Relaxed structures from a DFT study of an adlayer of NH on Si-terminated PtSi(011) (axes b < a < c)

They can include metastable forms and reference structures, such as a clean host or a free molecule. Learned potentials proposed many of the starting structures, and made any amorphous part.

A slab (HNPt48Si48), relaxed in rev-vdW-DF2 with the first 48 atoms held:
98
Lattice="13.2958 0 0 -5.9615 11.8844 0 0 0 25" pbc="T T F"
Si 6.135 1.099 6
Si 12.101 1.52 6
Si 1.321 4.07 6
Si 7.286 4.491 6
Si -3.494 7.041 6
Si 2.472 7.462 6
Si 4.988 10.012 6
Si -2.342 10.433 6
Pt 3.877 0.831 6.859
Pt 8.06 2.352 6.859
Pt -0.938 3.802 6.859
Pt 3.245 5.323 6.859
Pt 7.544 6.773 6.859
Pt -1.569 8.294 6.859
Pt 2.729 9.744 6.859
Pt 6.912 11.265 6.859
Pt 10.164 0.376 7.21
Pt 1.167 1.826 7.21
Pt 5.35 3.347 7.21
Pt 9.648 4.797 7.21
Pt 0.535 6.318 7.21
Pt 4.834 7.768 7.21
Pt -4.279 9.289 7.21
Pt 0.019 10.739 7.21
Si 7.906 0.108 8.069
Si 10.422 2.658 8.069
Si 3.091 3.079 8.069
Si 5.607 5.629 8.069
Si -1.723 6.051 8.069
Si 0.793 8.601 8.069
Si 6.758 9.022 8.069
Si -4.021 11.572 8.069
Si 4.608 0.151 9.099
Si 7.124 2.701 9.099
Si -0.206 3.122 9.099
Si 2.31 5.672 9.099
Si 8.275 6.093 9.099
Si -2.505 8.643 9.099
Si 3.461 9.065 9.099
Si 5.977 11.615 9.099
Pt 0.567 0.984 9.958
Pt 4.866 2.433 9.958
Pt 9.049 3.955 9.958
Pt 0.051 5.405 9.958
Pt 4.234 6.926 9.958
Pt 8.533 8.376 9.958
Pt -0.58 9.897 9.958
Pt 3.719 11.347 9.958
Pt 2.143 3.445 10.229
Pt 6.958 0.471 10.266
Pt 11.184 1.965 10.254
Pt 6.36 4.934 10.263
Pt -2.676 6.402 10.259
Pt 1.548 7.911 10.266
Pt 5.795 9.38 10.266
Pt -3.257 10.897 10.25
Si 8.957 1.637 11.112
Si -1.968 4.256 11.114
Si 4.125 4.608 11.12
Si 6.507 7.225 11.119
Si -0.686 7.582 11.115
Si 1.701 10.21 11.126
Si 7.766 10.615 11.065
Si 2.795 1.306 11.157
Si 5.521 1.615 12.305
Si 8.037 4.17 12.293
Si 0.71 4.654 12.286
Si 3.237 7.168 12.287
Si 9.217 7.511 12.265
Si -1.575 10.136 12.264
Si 4.38 10.534 12.284
Si -0.329 1.197 12.449
Pt -3.947 9.852 12.864
Pt 10.563 0.965 13.025
Pt 1.565 2.527 12.96
Pt 5.712 3.924 13.049
Pt 10.021 5.366 13.049
Pt 0.409 11.316 13.045
Pt 0.908 6.941 13.059
Pt 5.219 8.332 13.067
Pt 6.671 10.816 13.146
Pt 3.576 0.428 13.178
Pt 7.839 1.873 13.185
Pt -1.24 3.392 13.192
Pt 3.039 4.92 13.205
Pt 7.247 6.351 13.238
Pt -1.795 7.836 13.192
Pt 2.447 9.336 13.21
Si 3.722 2.688 14.086
Si 7.473 8.651 14.054
Si 9.788 3.094 14.161
Si -1 5.678 14.156
Si 4.96 6.099 14.175
Si 0.142 9.092 14.159
Si 2.688 11.625 14.165
Si -4.689 10.892 14.942
N 7.994 9.322 15.571
H 7.759 9.051 16.526

A slab (H4N4Pt48Si48), relaxed in rev-vdW-DF2 with the first 48 atoms held:
104
Lattice="13.2958 0 0 -5.9615 11.8844 0 0 0 25" pbc="T T F"
Si 6.135 1.099 6
Si 12.101 1.52 6
Si 1.321 4.07 6
Si 7.286 4.491 6
Si -3.494 7.041 6
Si 2.472 7.462 6
Si 4.988 10.012 6
Si -2.342 10.433 6
Pt 3.877 0.831 6.859
Pt 8.06 2.352 6.859
Pt -0.938 3.802 6.859
Pt 3.245 5.323 6.859
Pt 7.544 6.773 6.859
Pt -1.569 8.294 6.859
Pt 2.729 9.744 6.859
Pt 6.912 11.265 6.859
Pt 10.164 0.376 7.21
Pt 1.167 1.826 7.21
Pt 5.35 3.347 7.21
Pt 9.648 4.797 7.21
Pt 0.535 6.318 7.21
Pt 4.834 7.768 7.21
Pt -4.279 9.289 7.21
Pt 0.019 10.739 7.21
Si 7.906 0.108 8.069
Si 10.422 2.658 8.069
Si 3.091 3.079 8.069
Si 5.607 5.629 8.069
Si -1.723 6.051 8.069
Si 0.793 8.601 8.069
Si 6.758 9.022 8.069
Si -4.021 11.572 8.069
Si 4.608 0.151 9.099
Si 7.124 2.701 9.099
Si -0.206 3.122 9.099
Si 2.31 5.672 9.099
Si 8.275 6.093 9.099
Si -2.505 8.643 9.099
Si 3.461 9.065 9.099
Si 5.977 11.615 9.099
Pt 0.567 0.984 9.958
Pt 4.866 2.433 9.958
Pt 9.049 3.955 9.958
Pt 0.051 5.405 9.958
Pt 4.234 6.926 9.958
Pt 8.533 8.376 9.958
Pt -0.58 9.897 9.958
Pt 3.719 11.347 9.958
Pt 11.179 1.955 10.24
Pt 2.151 3.436 10.226
Pt 5.784 9.359 10.247
Pt -3.26 10.91 10.236
Pt 6.949 0.47 10.255
Pt 6.359 4.931 10.253
Pt -2.684 6.387 10.262
Pt 1.546 7.908 10.256
Si 7.721 10.65 11.023
Si 8.947 1.639 11.107
Si -1.956 4.239 11.094
Si 4.131 4.592 11.125
Si 6.489 7.22 11.135
Si -0.687 7.585 11.1
Si 1.7 10.214 11.119
Si 2.848 1.296 11.19
Si 9.213 7.415 12.233
Si -1.579 10.157 12.237
Si 5.455 1.608 12.346
Si 8.024 4.155 12.303
Si 0.712 4.631 12.289
Si 3.253 7.152 12.3
Si 4.375 10.517 12.28
Si -0.332 1.157 12.494
Pt -3.957 9.75 12.703
Pt 1.547 2.491 12.947
Pt 10.552 0.955 12.998
Pt 5.71 3.914 13.033
Pt 0.913 6.927 13.019
Pt 0.407 11.315 13.023
Pt 10.027 5.313 13.072
Pt 5.213 8.31 13.139
Pt 6.626 10.766 13.085
Pt 7.817 1.852 13.182
Pt -1.234 3.39 13.169
Pt 3.036 4.884 13.203
Pt -1.796 7.825 13.177
Pt 2.46 9.326 13.197
Pt 3.55 0.467 13.269
Pt 7.263 6.36 13.253
Si 9.778 3.059 14.099
Si 4.959 6.052 14.117
Si 7.479 8.696 14.055
Si 0.141 9.071 14.059
Si -1.022 5.702 14.214
Si 2.674 11.616 14.166
Si 3.598 2.71 14.303
Si -3.9 10.315 14.913
N -2.917 11.547 15.29
N 8.266 9.209 15.579
N -0.656 5.795 15.797
N 3.763 2.494 15.913
H 3.185 0.364 16.028
H 4.109 3.217 16.545
H -0.704 5.04 16.482
H 7.983 9.001 16.536

A slab (H4N4Pt48Si48), relaxed in rev-vdW-DF2 with the first 48 atoms held:
104
Lattice="13.2958 0 0 -5.9615 11.8844 0 0 0 25" pbc="T T F"
Si 6.135 1.099 6
Si 12.101 1.52 6
Si 1.321 4.07 6
Si 7.286 4.491 6
Si -3.494 7.041 6
Si 2.472 7.462 6
Si 4.988 10.012 6
Si -2.342 10.433 6
Pt 3.877 0.831 6.859
Pt 8.06 2.352 6.859
Pt -0.938 3.802 6.859
Pt 3.245 5.323 6.859
Pt 7.544 6.773 6.859
Pt -1.569 8.294 6.859
Pt 2.729 9.744 6.859
Pt 6.912 11.265 6.859
Pt 10.164 0.376 7.21
Pt 1.167 1.826 7.21
Pt 5.35 3.347 7.21
Pt 9.648 4.797 7.21
Pt 0.535 6.318 7.21
Pt 4.834 7.768 7.21
Pt -4.279 9.289 7.21
Pt 0.019 10.739 7.21
Si 7.906 0.108 8.069
Si 10.422 2.658 8.069
Si 3.091 3.079 8.069
Si 5.607 5.629 8.069
Si -1.723 6.051 8.069
Si 0.793 8.601 8.069
Si 6.758 9.022 8.069
Si -4.021 11.572 8.069
Si 4.608 0.151 9.099
Si 7.124 2.701 9.099
Si -0.206 3.122 9.099
Si 2.31 5.672 9.099
Si 8.275 6.093 9.099
Si -2.505 8.643 9.099
Si 3.461 9.065 9.099
Si 5.977 11.615 9.099
Pt 0.567 0.984 9.958
Pt 4.866 2.433 9.958
Pt 9.049 3.955 9.958
Pt 0.051 5.405 9.958
Pt 4.234 6.926 9.958
Pt 8.533 8.376 9.958
Pt -0.58 9.897 9.958
Pt 3.719 11.347 9.958
Pt -2.672 6.38 10.229
Pt 1.558 7.88 10.202
Pt 5.798 9.369 10.238
Pt 6.948 0.454 10.309
Pt 11.163 1.973 10.253
Pt 2.13 3.443 10.265
Pt 6.357 4.934 10.261
Pt -3.284 10.891 10.264
Si -0.706 7.6 11
Si 2.854 1.302 11.125
Si 8.928 1.657 11.143
Si 4.126 4.607 11.11
Si 6.511 7.238 11.122
Si 1.734 10.186 11.11
Si 7.743 10.589 11.136
Si -1.915 4.252 11.235
Si -0.499 1.318 12.314
Si 5.553 1.633 12.283
Si 8.007 4.219 12.281
Si 0.699 4.577 12.307
Si 3.257 7.188 12.266
Si 9.137 7.588 12.267
Si -1.606 10.15 12.266
Si 4.378 10.614 12.282
Pt 0.927 6.901 12.848
Pt 9.97 5.377 12.918
Pt 5.708 3.948 13.049
Pt -1.835 7.833 13.024
Pt 5.195 8.394 13.029
Pt -3.942 9.922 13.006
Pt 10.474 1.038 13.082
Pt 1.576 2.384 13.055
Pt 0.349 11.299 13.127
Pt 3.624 0.449 13.232
Pt 3.024 4.876 13.183
Pt 7.194 6.394 13.225
Pt 2.468 9.374 13.201
Pt 6.611 10.886 13.229
Pt 7.814 1.944 13.262
Pt -1.148 3.451 13.389
Si 1.375 0.154 14.136
Si 9.791 3.239 14.078
Si 7.469 8.723 14.111
Si 0.202 8.99 14.065
Si 3.837 2.744 14.169
Si 4.923 6.127 14.17
Si 2.571 11.698 14.205
Si -0.554 6.482 14.664
N -0.796 4.917 15.159
N -5.717 11.682 15.324
N 2.803 10.555 15.406
N -0.27 8.023 15.491
H 12.983 0.566 15.717
H 3.734 10.402 15.811
H -1.107 4.629 16.088
H -0.357 8.312 16.467

A slab (H4N4Pt48Si48), relaxed in rev-vdW-DF2 with the first 48 atoms held:
104
Lattice="13.2958 0 0 -5.9615 11.8844 0 0 0 25" pbc="T T F"
Si 6.135 1.099 6
Si 12.101 1.52 6
Si 1.321 4.07 6
Si 7.286 4.491 6
Si -3.494 7.041 6
Si 2.472 7.462 6
Si 4.988 10.012 6
Si -2.342 10.433 6
Pt 3.877 0.831 6.859
Pt 8.06 2.352 6.859
Pt -0.938 3.802 6.859
Pt 3.245 5.323 6.859
Pt 7.544 6.773 6.859
Pt -1.569 8.294 6.859
Pt 2.729 9.744 6.859
Pt 6.912 11.265 6.859
Pt 10.164 0.376 7.21
Pt 1.167 1.826 7.21
Pt 5.35 3.347 7.21
Pt 9.648 4.797 7.21
Pt 0.535 6.318 7.21
Pt 4.834 7.768 7.21
Pt -4.279 9.289 7.21
Pt 0.019 10.739 7.21
Si 7.906 0.108 8.069
Si 10.422 2.658 8.069
Si 3.091 3.079 8.069
Si 5.607 5.629 8.069
Si -1.723 6.051 8.069
Si 0.793 8.601 8.069
Si 6.758 9.022 8.069
Si -4.021 11.572 8.069
Si 4.608 0.151 9.099
Si 7.124 2.701 9.099
Si -0.206 3.122 9.099
Si 2.31 5.672 9.099
Si 8.275 6.093 9.099
Si -2.505 8.643 9.099
Si 3.461 9.065 9.099
Si 5.977 11.615 9.099
Pt 0.567 0.984 9.958
Pt 4.866 2.433 9.958
Pt 9.049 3.955 9.958
Pt 0.051 5.405 9.958
Pt 4.234 6.926 9.958
Pt 8.533 8.376 9.958
Pt -0.58 9.897 9.958
Pt 3.719 11.347 9.958
Pt 6.944 0.465 10.25
Pt 2.151 3.433 10.229
Pt 5.781 9.358 10.243
Pt -3.261 10.913 10.239
Pt 11.183 1.959 10.253
Pt 6.358 4.934 10.251
Pt -2.682 6.392 10.257
Pt 1.546 7.908 10.261
Si 7.711 10.655 11.022
Si 8.94 1.637 11.088
Si -1.956 4.251 11.104
Si 4.128 4.595 11.122
Si 6.484 7.224 11.135
Si -0.687 7.584 11.111
Si 1.691 10.209 11.124
Si 2.844 1.297 11.194
Si 9.201 7.445 12.245
Si -1.596 10.15 12.235
Si 5.44 1.616 12.345
Si 8.013 4.179 12.306
Si 0.713 4.645 12.28
Si 3.24 7.165 12.294
Si 4.348 10.517 12.28
Si -0.359 1.174 12.489
Pt -3.978 9.784 12.71
Pt 1.527 2.498 12.945
Pt 10.503 0.964 13.031
Pt 5.695 3.924 13.034
Pt 10.022 5.333 13.036
Pt 0.38 11.315 13.015
Pt 7.809 1.885 13.145
Pt 0.909 6.931 13.057
Pt 5.194 8.327 13.137
Pt 6.597 10.793 13.079
Pt -1.239 3.39 13.191
Pt 3.024 4.896 13.196
Pt -1.807 7.836 13.182
Pt 2.421 9.324 13.215
Pt 3.538 0.479 13.277
Pt 7.244 6.375 13.253
Si -1.006 5.671 14.111
Si 4.946 6.063 14.121
Si 7.457 8.723 14.053
Si 0.117 9.09 14.14
Si 2.652 11.628 14.092
Si 9.801 3.098 14.207
Si 3.595 2.726 14.299
Si -3.911 10.334 14.923
N -2.937 11.572 15.301
N 8.243 9.232 15.578
N 9.66 3.353 15.807
N 3.748 2.506 15.91
H 3.163 0.392 16.037
H 9.194 2.734 16.473
H 4.11 3.221 16.543
H 7.954 9.024 16.534

A slab (H4N4Pt48Si48), relaxed in rev-vdW-DF2 with the first 48 atoms held:
104
Lattice="13.2958 0 0 -5.9615 11.8844 0 0 0 25" pbc="T T F"
Si 6.135 1.099 6
Si 12.101 1.52 6
Si 1.321 4.07 6
Si 7.286 4.491 6
Si -3.494 7.041 6
Si 2.472 7.462 6
Si 4.988 10.012 6
Si -2.342 10.433 6
Pt 3.877 0.831 6.859
Pt 8.06 2.352 6.859
Pt -0.938 3.802 6.859
Pt 3.245 5.323 6.859
Pt 7.544 6.773 6.859
Pt -1.569 8.294 6.859
Pt 2.729 9.744 6.859
Pt 6.912 11.265 6.859
Pt 10.164 0.376 7.21
Pt 1.167 1.826 7.21
Pt 5.35 3.347 7.21
Pt 9.648 4.797 7.21
Pt 0.535 6.318 7.21
Pt 4.834 7.768 7.21
Pt -4.279 9.289 7.21
Pt 0.019 10.739 7.21
Si 7.906 0.108 8.069
Si 10.422 2.658 8.069
Si 3.091 3.079 8.069
Si 5.607 5.629 8.069
Si -1.723 6.051 8.069
Si 0.793 8.601 8.069
Si 6.758 9.022 8.069
Si -4.021 11.572 8.069
Si 4.608 0.151 9.099
Si 7.124 2.701 9.099
Si -0.206 3.122 9.099
Si 2.31 5.672 9.099
Si 8.275 6.093 9.099
Si -2.505 8.643 9.099
Si 3.461 9.065 9.099
Si 5.977 11.615 9.099
Pt 0.567 0.984 9.958
Pt 4.866 2.433 9.958
Pt 9.049 3.955 9.958
Pt 0.051 5.405 9.958
Pt 4.234 6.926 9.958
Pt 8.533 8.376 9.958
Pt -0.58 9.897 9.958
Pt 3.719 11.347 9.958
Pt 11.172 1.967 10.246
Pt 6.325 4.932 10.235
Pt -2.672 6.407 10.248
Pt 5.771 9.382 10.197
Pt 6.944 0.448 10.331
Pt 2.141 3.445 10.254
Pt 1.55 7.893 10.267
Pt -3.288 10.868 10.303
Si 6.541 7.234 10.999
Si 2.843 1.308 11.126
Si 8.947 1.643 11.137
Si -1.945 4.264 11.111
Si -0.69 7.578 11.1
Si 1.727 10.198 11.1
Si 7.748 10.577 11.101
Si 4.086 4.647 11.235
Si -0.387 1.255 12.283
Si 5.535 1.663 12.275
Si 8.08 4.156 12.28
Si 0.799 4.633 12.344
Si 3.23 7.129 12.291
Si 9.22 7.597 12.279
Si -1.626 10.185 12.252
Si 4.413 10.601 12.272
Pt 5.199 8.384 12.841
Pt 5.723 3.915 12.929
Pt 10.566 1.007 13.014
Pt 10.051 5.418 12.998
Pt 7.257 6.339 13.033
Pt 1.568 2.451 13.105
Pt 0.884 6.937 13.095
Pt -3.92 9.849 13.134
Pt 0.348 11.422 13.062
Pt 3.554 0.466 13.233
Pt 7.881 1.913 13.241
Pt -1.202 3.41 13.201
Pt -1.762 7.895 13.195
Pt 2.459 9.344 13.166
Pt 6.721 10.871 13.196
Pt 3.028 4.985 13.385
Si 3.869 2.788 14.091
Si -1.014 5.686 14.134
Si 7.383 8.676 14.072
Si 0.23 9.071 14.113
Si 2.666 11.613 14.116
Si 1.364 0.141 14.219
Si 9.827 3.159 14.172
Si 5.461 6.893 14.664
N 0.012 10.4 15.132
N 4.177 5.961 15.151
N 6.719 7.825 15.496
H -0.932 10.604 15.484
N -5.648 11.706 15.473
H -0.241 0.568 15.907
H 4.07 5.534 16.073
H 7.01 7.877 16.474

A slab (H8N8Pt48Si48), relaxed in rev-vdW-DF2 with the first 48 atoms held:
112
Lattice="13.2958 0 0 -5.9615 11.8844 0 0 0 25" pbc="T T F"
Si 6.135 1.099 6
Si 12.101 1.52 6
Si 1.321 4.07 6
Si 7.286 4.491 6
Si -3.494 7.041 6
Si 2.472 7.462 6
Si 4.988 10.012 6
Si -2.342 10.433 6
Pt 3.877 0.831 6.859
Pt 8.06 2.352 6.859
Pt -0.938 3.802 6.859
Pt 3.245 5.323 6.859
Pt 7.544 6.773 6.859
Pt -1.569 8.294 6.859
Pt 2.729 9.744 6.859
Pt 6.912 11.265 6.859
Pt 10.164 0.376 7.21
Pt 1.167 1.826 7.21
Pt 5.35 3.347 7.21
Pt 9.648 4.797 7.21
Pt 0.535 6.318 7.21
Pt 4.834 7.768 7.21
Pt -4.279 9.289 7.21
Pt 0.019 10.739 7.21
Si 7.906 0.108 8.069
Si 10.422 2.658 8.069
Si 3.091 3.079 8.069
Si 5.607 5.629 8.069
Si -1.723 6.051 8.069
Si 0.793 8.601 8.069
Si 6.758 9.022 8.069
Si -4.021 11.572 8.069
Si 4.608 0.151 9.099
Si 7.124 2.701 9.099
Si -0.206 3.122 9.099
Si 2.31 5.672 9.099
Si 8.275 6.093 9.099
Si -2.505 8.643 9.099
Si 3.461 9.065 9.099
Si 5.977 11.615 9.099
Pt 0.567 0.984 9.958
Pt 4.866 2.433 9.958
Pt 9.049 3.955 9.958
Pt 0.051 5.405 9.958
Pt 4.234 6.926 9.958
Pt 8.533 8.376 9.958
Pt -0.58 9.897 9.958
Pt 3.719 11.347 9.958
Pt 2.143 3.44 10.249
Pt -2.675 6.388 10.227
Pt 1.553 7.901 10.223
Pt 5.788 9.38 10.214
Pt 6.956 0.429 10.343
Pt 11.16 1.979 10.254
Pt 6.334 4.944 10.251
Pt -3.302 10.858 10.331
Si -0.723 7.618 11.038
Si 2.865 1.294 11.101
Si 8.918 1.671 11.131
Si 6.558 7.238 11.057
Si -1.911 4.266 11.207
Si 4.098 4.645 11.198
Si 1.712 10.175 11.199
Si 7.753 10.563 11.165
Si -0.454 1.224 12.289
Si 5.58 1.688 12.257
Si 8.044 4.238 12.271
Si 0.73 4.574 12.305
Si 3.227 7.144 12.273
Si 9.167 7.596 12.274
Si -1.556 10.152 12.262
Si 4.374 10.571 12.269
Pt 10.018 5.392 12.926
Pt 0.88 6.888 12.861
Pt 5.172 8.363 12.873
Pt 10.494 0.983 13.038
Pt 1.576 2.381 13.035
Pt 5.713 3.954 12.953
Pt -1.777 7.842 13.097
Pt -3.828 9.898 13.074
Pt 0.36 11.434 13.078
Pt 3.639 0.51 13.21
Pt 7.204 6.419 13.152
Pt 6.655 10.811 13.238
Pt 7.877 2.008 13.275
Pt -1.156 3.35 13.309
Pt 2.981 4.917 13.292
Pt 2.431 9.301 13.296
Si 1.39 0.158 14.083
Si 3.874 2.798 14.114
Si 9.83 3.249 14.075
Si 2.636 11.717 14.101
Si 7.162 8.602 14.469
Si 0.298 8.764 14.486
Si -0.652 6.231 14.608
Si 5.234 6.729 14.651
N 8.796 8.957 14.886
N -0.051 10.376 14.928
N -0.73 4.627 15.063
N 3.841 5.917 15.074
N 3.005 10.481 15.206
H -0.992 10.586 15.28
N -5.673 11.649 15.3
H -4.446 9.662 15.636
H 12.999 0.524 15.671
N -0.21 7.544 15.671
N 6.234 7.711 15.692
H 2.256 10.319 15.893
H -1.009 4.296 15.986
H 3.623 5.546 15.999
H -0.327 7.659 16.679
H 6.333 7.737 16.708

A slab (H8N8Pt48Si48), relaxed in rev-vdW-DF2 with the first 48 atoms held:
112
Lattice="13.2958 0 0 -5.9615 11.8844 0 0 0 25" pbc="T T F"
Si 6.135 1.099 6
Si 12.101 1.52 6
Si 1.321 4.07 6
Si 7.286 4.491 6
Si -3.494 7.041 6
Si 2.472 7.462 6
Si 4.988 10.012 6
Si -2.342 10.433 6
Pt 3.877 0.831 6.859
Pt 8.06 2.352 6.859
Pt -0.938 3.802 6.859
Pt 3.245 5.323 6.859
Pt 7.544 6.773 6.859
Pt -1.569 8.294 6.859
Pt 2.729 9.744 6.859
Pt 6.912 11.265 6.859
Pt 10.164 0.376 7.21
Pt 1.167 1.826 7.21
Pt 5.35 3.347 7.21
Pt 9.648 4.797 7.21
Pt 0.535 6.318 7.21
Pt 4.834 7.768 7.21
Pt -4.279 9.289 7.21
Pt 0.019 10.739 7.21
Si 7.906 0.108 8.069
Si 10.422 2.658 8.069
Si 3.091 3.079 8.069
Si 5.607 5.629 8.069
Si -1.723 6.051 8.069
Si 0.793 8.601 8.069
Si 6.758 9.022 8.069
Si -4.021 11.572 8.069
Si 4.608 0.151 9.099
Si 7.124 2.701 9.099
Si -0.206 3.122 9.099
Si 2.31 5.672 9.099
Si 8.275 6.093 9.099
Si -2.505 8.643 9.099
Si 3.461 9.065 9.099
Si 5.977 11.615 9.099
Pt 0.567 0.984 9.958
Pt 4.866 2.433 9.958
Pt 9.049 3.955 9.958
Pt 0.051 5.405 9.958
Pt 4.234 6.926 9.958
Pt 8.533 8.376 9.958
Pt -0.58 9.897 9.958
Pt 3.719 11.347 9.958
Pt 1.575 7.915 10.23
Pt -3.276 10.88 10.214
Pt 6.931 0.451 10.282
Pt 11.174 1.977 10.273
Pt 2.143 3.391 10.323
Pt 6.32 4.946 10.252
Pt -2.692 6.367 10.267
Pt 5.802 9.418 10.261
Si -0.715 7.592 10.999
Si 8.931 1.636 11.092
Si 6.547 7.275 11.07
Si 1.707 10.215 11.124
Si 7.796 10.572 11.091
Si 2.909 1.245 11.232
Si -1.886 4.265 11.224
Si 4.071 4.646 11.242
Si 7.997 4.145 12.21
Si 4.364 10.62 12.24
Si -0.406 1.262 12.282
Si 5.561 1.508 12.305
Si 0.885 4.551 12.309
Si 3.309 7.15 12.293
Si -1.591 10.152 12.286
Si 8.993 7.591 12.416
Pt 0.938 6.891 12.798
Pt 5.666 3.78 12.901
Pt 9.932 5.405 12.919
Pt 5.18 8.42 12.879
Pt -3.916 9.875 12.917
Pt -1.865 7.832 13.024
Pt 10.563 0.977 13.135
Pt 1.602 2.411 13.055
Pt 7.086 6.245 13.059
Pt 6.687 10.878 13.146
Pt 7.895 1.858 13.207
Pt 2.462 9.358 13.203
Pt 0.411 11.221 13.176
Pt -1.107 3.425 13.307
Pt 3.663 0.327 13.356
Pt 3.111 5.047 13.438
Si 3.855 2.843 14.145
Si 9.88 3.14 14.051
Si 0.191 8.897 14.07
Si 2.736 11.591 14.192
Si -0.561 6.373 14.544
Si -4.537 11.601 14.541
Si 5.488 7.011 14.726
N 1.16 1.367 14.908
N 9.578 4.498 15.03
Si 7.031 9.473 14.986
N -0.762 4.784 15.055
N 4.157 1.579 15.237
N 4.211 6.046 15.202
H 0.248 1.644 15.294
H 8.594 4.648 15.29
N -0.281 7.878 15.461
H -1.548 4.641 15.704
N 6.446 8.071 15.809
N -5.121 10.458 15.823
H 3.349 1.44 15.863
H 3.997 5.755 16.156
H -0.465 8.132 16.433
H 6.774 7.799 16.74
H -4.845 10.457 16.806

A slab (H8N8Pt48Si48), relaxed in rev-vdW-DF2 with the first 48 atoms held:
112
Lattice="13.2958 0 0 -5.9615 11.8844 0 0 0 25" pbc="T T F"
Si 6.135 1.099 6
Si 12.101 1.52 6
Si 1.321 4.07 6
Si 7.286 4.491 6
Si -3.494 7.041 6
Si 2.472 7.462 6
Si 4.988 10.012 6
Si -2.342 10.433 6
Pt 3.877 0.831 6.859
Pt 8.06 2.352 6.859
Pt -0.938 3.802 6.859
Pt 3.245 5.323 6.859
Pt 7.544 6.773 6.859
Pt -1.569 8.294 6.859
Pt 2.729 9.744 6.859
Pt 6.912 11.265 6.859
Pt 10.164 0.376 7.21
Pt 1.167 1.826 7.21
Pt 5.35 3.347 7.21
Pt 9.648 4.797 7.21
Pt 0.535 6.318 7.21
Pt 4.834 7.768 7.21
Pt -4.279 9.289 7.21
Pt 0.019 10.739 7.21
Si 7.906 0.108 8.069
Si 10.422 2.658 8.069
Si 3.091 3.079 8.069
Si 5.607 5.629 8.069
Si -1.723 6.051 8.069
Si 0.793 8.601 8.069
Si 6.758 9.022 8.069
Si -4.021 11.572 8.069
Si 4.608 0.151 9.099
Si 7.124 2.701 9.099
Si -0.206 3.122 9.099
Si 2.31 5.672 9.099
Si 8.275 6.093 9.099
Si -2.505 8.643 9.099
Si 3.461 9.065 9.099
Si 5.977 11.615 9.099
Pt 0.567 0.984 9.958
Pt 4.866 2.433 9.958
Pt 9.049 3.955 9.958
Pt 0.051 5.405 9.958
Pt 4.234 6.926 9.958
Pt 8.533 8.376 9.958
Pt -0.58 9.897 9.958
Pt 3.719 11.347 9.958
Pt 6.336 4.947 10.248
Pt -2.685 6.367 10.201
Pt 1.564 7.88 10.2
Pt 5.785 9.384 10.215
Pt 6.953 0.438 10.315
Pt 11.165 1.968 10.252
Pt 2.139 3.435 10.25
Pt -3.314 10.873 10.336
Si -0.72 7.6 10.968
Si 2.865 1.299 11.133
Si 8.917 1.677 11.121
Si 6.537 7.243 11.06
Si 1.735 10.175 11.122
Si -1.913 4.251 11.214
Si 4.095 4.647 11.201
Si 7.73 10.587 11.173
Si -0.493 1.295 12.305
Si 5.573 1.643 12.282
Si 8.024 4.192 12.307
Si 0.735 4.598 12.322
Si 3.224 7.154 12.262
Si 9.093 7.597 12.272
Si -1.618 10.188 12.251
Si 4.373 10.655 12.285
Pt 0.894 6.938 12.829
Pt 5.696 3.94 12.949
Pt 9.971 5.384 12.87
Pt 5.129 8.403 12.882
Pt -1.862 7.853 12.968
Pt 10.482 1.066 13.078
Pt 1.559 2.388 13.052
Pt -3.886 9.92 13.055
Pt 0.333 11.29 13.129
Pt 7.831 1.915 13.23
Pt 7.147 6.415 13.157
Pt 2.45 9.426 13.24
Pt 6.616 10.859 13.25
Pt 3.648 0.506 13.273
Pt 2.969 4.927 13.3
Pt -1.148 3.465 13.354
Si 0.156 8.977 14.042
Si 1.374 0.177 14.103
Si 3.874 2.813 14.1
Si 9.829 3.235 14.213
Si 2.653 11.716 14.204
Si 7.116 8.634 14.467
Si -0.608 6.45 14.586
Si 5.21 6.754 14.663
N 8.762 8.963 14.86
N -0.912 4.881 15.082
N 3.829 5.926 15.073
N -5.72 11.651 15.285
N -0.397 7.996 15.444
N 3.106 10.594 15.362
H -4.454 9.651 15.622
H 12.955 0.517 15.678
N 6.198 7.749 15.699
N 9.671 3.665 15.783
H -1.647 4.667 15.777
H 3.534 5.643 16.006
H 2.48 10.363 16.14
H 8.843 3.537 16.365
H -0.712 8.297 16.369
H 6.31 7.773 16.713
